Relaxed crystal structures

CaSnGeO5 (C2/c), relaxed in HSE06:
{"group": "C2/c", "cell": {"a": 6.819, "b": 9.083, "c": 7.291, "beta": 113.77}, "sites": [["Ca", "4e", 0, 0.1691, 0.25], ["Sn", "4b", 0.5, 0, 0.5], ["Ge", "4e", 0, 0.1803, 0.75], ["O", "4e", 0.5, 0.0833, 0.75], ["O", "8f", 0.1808, 0.0573, 0.9197], ["O", "8f", 0.3895, 0.2102, 0.3827]]}

CaTi2O5 (Cmmm), relaxed in HSE06:
{"group": "Cmmm", "cell": {"a": 3.824, "b": 12.26, "c": 3.803}, "sites": [["Ca", "2c", 0.5, 0, 0.5], ["Ti", "4i", 0, 0.156, 0], ["O", "2a", 0, 0, 0], ["O", "4i", 0, 0.3234, 0], ["O", "4j", 0, 0.1377, 0.5]]}

CaTi2O5 (Pbam), relaxed in HSE06:
{"group": "Pbam", "cell": {"a": 7.582, "b": 8.502, "c": 5.844}, "sites": [["Ca", "4g", 0.1375, 0.3356, 0], ["Ti", "4e", 0, 0, 0.241], ["Ti", "4h", 0.1154, 0.642, 0.5], ["O", "4f", 0, 0.5, 0.2885], ["O", "4g", 0.1546, 0.056, 0], ["O", "4h", 0.1595, 0.0736, 0.5], ["O", "8i", 0.103, 0.7947, 0.2621]]}

CaTi2O5 (Pmmn), relaxed in HSE06:
{"group": "Pmmn", "origin": 2, "cell": {"a": 11.608, "b": 3.593, "c": 4.989}, "sites": [["Ca", "2b", 0.25, 0.75, 0.8727], ["Ti", "4f", 0.4005, 0.25, 0.4029], ["O", "2a", 0.25, 0.25, 0.5535], ["O", "4f", 0.5747, 0.25, 0.463], ["O", "4f", 0.3708, 0.25, 0.0707]]}

CaTi2O5 (P21), relaxed in HSE06:
{"group": "P2_1", "cell": {"a": 5.426, "b": 5.407, "c": 12.545, "beta": 102.88}, "sites": [["Ca", "2a", 0.8633, 0.02, 0.1555], ["Ca", "2a", 0.3663, 0.5128, 0.1574], ["Ti", "2a", 0.2495, 0.026, -0.0011], ["Ti", "2a", 0.4343, 0.0062, 0.311], ["Ti", "2a", 0.9359, 0.5023, 0.3124], ["Ti", "2a", 0.7498, 0.3016, 0.4991], ["O", "2a", 0.4409, 0.3121, 0.9837], ["O", "2a", 0.9429, 0.2148, 0.9778], ["O", "2a", 0.3199, 0.0693, 0.1549], ["O", "2a", 0.8047, 0.4555, 0.1552], ["O", "2a", 0.6672, 0.2859, 0.3422], ["O", "2a", 0.1736, 0.7737, 0.327], ["O", "2a", 0.1558, 0.273, 0.3044], ["O", "2a", 0.6542, 0.7873, 0.2789], ["O", "2a", 0.4953, 0.0141, 0.4713], ["O", "2a", 0.9812, 0.5407, 0.4725]]}

CaTi2O5 (P1), relaxed in HSE06:
{"group": "P1", "cell": {"a": 5.422, "b": 5.39, "c": 18.518, "alpha": 85.72, "beta": 94.27, "gamma": 91.02}, "sites": [["Ca", "1a", 0.212, 0.52, 0], ["Ca", "1a", 0.708, 0.04, 0.0001], ["Ca", "1a", 0.83, 0.9824, 0.2073], ["Ca", "1a", 0.7267, 0.0866, 0.7929], ["Ca", "1a", 0.3346, 0.4716, 0.2097], ["Ca", "1a", 0.2294, 0.5779, 0.7899], ["Ti", "1a", 0.266, 1.0024, 0.1027], ["Ti", "1a", 0.2147, 0.0542, 0.8973], ["Ti", "1a", 0.7666, 0.5148, 0.1031], ["Ti", "1a", 0.7149, 0.5665, 0.8969], ["Ti", "1a", 0.3538, 0.9429, 0.3093], ["Ti", "1a", 0.199, 0.0984, 0.691], ["Ti", "1a", 0.8541, 0.4376, 0.31], ["Ti", "1a", 0.6992, 0.5937, 0.69], ["Ti", "1a", 0.5944, 0.1971, 0.4367], ["Ti", "1a", 0.3826, 0.4124, 0.5636], ["Ti", "1a", 0.1009, 0.6909, 0.4387], ["Ti", "1a", 0.8784, 0.9185, 0.561], ["O", "1a", 0.7841, 0.5987, 0.0001], ["O", "1a", 0.2635, 0.9545, 0.0001], ["O", "1a", 0.4872, 0.2989, 0.0869], ["O", "1a", 0.4441, 0.3424, 0.9134], ["O", "1a", 0.5824, 0.7951, 0.114], ["O", "1a", 0.5254, 0.8524, 0.8862], ["O", "1a", 0.9888, 0.2094, 0.0909], ["O", "1a", 0.9436, 0.2553, 0.9093], ["O", "1a", 0.0809, 0.7028, 0.1219], ["O", "1a", 0.02, 0.7644, 0.8782], ["O", "1a", 0.3089, 0.0359, 0.2063], ["O", "1a", 0.2061, 0.1405, 0.7939], ["O", "1a", 0.7727, 0.4195, 0.2063], ["O", "1a", 0.6692, 0.5233, 0.7939], ["O", "1a", 0.5778, 0.2153, 0.3312], ["O", "1a", 0.4092, 0.3848, 0.669], ["O", "1a", 0.0862, 0.7088, 0.3199], ["O", "1a", 0.9283, 0.8673, 0.6809], ["O", "1a", 0.0776, 0.2125, 0.3034], ["O", "1a", 0.9232, 0.3625, 0.6967], ["O", "1a", 0.5828, 0.7264, 0.2904], ["O", "1a", 0.4393, 0.8744, 0.7097], ["O", "1a", 0.3554, 0.9314, 0.4174], ["O", "1a", 0.1473, 0.1399, 0.5832], ["O", "1a", 0.8511, 0.449, 0.4172], ["O", "1a", 0.6438, 0.6574, 0.5826], ["O", "1a", 0.3571, 0.4286, 0.4569], ["O", "1a", 0.1299, 0.6578, 0.541], ["O", "1a", 0.8628, 0.9379, 0.4589], ["O", "1a", 0.6336, 0.1673, 0.5434]]}

CaTi2O5 (P21), relaxed in HSE06:
{"group": "P2_1", "cell": {"a": 5.409, "b": 5.371, "c": 24.612, "beta": 89.85}, "sites": [["Ca", "2a", 0.7892, 0.0079, 0.0775], ["Ca", "2a", 0.2891, 0.525, 0.0779], ["Ca", "2a", 0.2195, 0.5207, 0.2326], ["Ca", "2a", 0.7175, 0.0121, 0.2345], ["Ti", "2a", 0.2488, 0.019, -0.0001], ["Ti", "2a", 0.2596, 0.0217, 0.1545], ["Ti", "2a", 0.7562, 0.5108, 0.1546], ["Ti", "2a", 0.7243, 0.5103, 0.3096], ["Ti", "2a", 0.2251, 0.0051, 0.3102], ["Ti", "2a", 0.5067, 0.7901, 0.4044], ["Ti", "2a", 0.0054, 0.2897, 0.4053], ["Ti", "2a", 0.7472, 0.0352, 0.5002], ["O", "2a", 0.4613, 0.3041, 0.988], ["O", "2a", 0.961, 0.2254, 0.988], ["O", "2a", 0.2269, 0.0889, 0.0772], ["O", "2a", 0.7336, 0.4431, 0.0774], ["O", "2a", 0.4467, 0.3161, 0.1634], ["O", "2a", 0.5371, 0.8124, 0.1435], ["O", "2a", 0.95, 0.2237, 0.168], ["O", "2a", 0.0362, 0.7244, 0.1447], ["O", "2a", 0.7477, 0.5753, 0.2321], ["O", "2a", 0.2746, 0.9597, 0.2319], ["O", "2a", 0.5063, 0.7883, 0.3253], ["O", "2a", 0.9892, 0.2731, 0.3179], ["O", "2a", 0.9998, 0.7721, 0.3057], ["O", "2a", 0.4856, 0.2879, 0.2946], ["O", "2a", 0.7432, 0.5208, 0.39], ["O", "2a", 0.252, 0.041, 0.3901], ["O", "2a", 0.7547, 0.0276, 0.4208], ["O", "2a", 0.2463, 0.5403, 0.4203], ["O", "2a", 0.5002, 0.785, 0.4848], ["O", "2a", 0, 0.2854, 0.483]]}
